Relaxed crystal structures

Cd5Te4Se (R3m), relaxed in r2SCAN+rVV10:
{"group": "R3m", "cell": {"a": 4.55, "c": 55.72}, "sites": [["Cd", "3a", 0, 0, 0], ["Cd", "3a", 0, 0, 0.3936], ["Cd", "3a", 0, 0, 0.7951], ["Cd", "3a", 0, 0, 0.1967], ["Cd", "3a", 0, 0, 0.5983], ["Se", "3a", 0, 0, 0.3461], ["Te", "3a", 0, 0, 0.7445], ["Te", "3a", 0, 0, 0.1461], ["Te", "3a", 0, 0, 0.5477], ["Te", "3a", 0, 0, 0.9493]]}
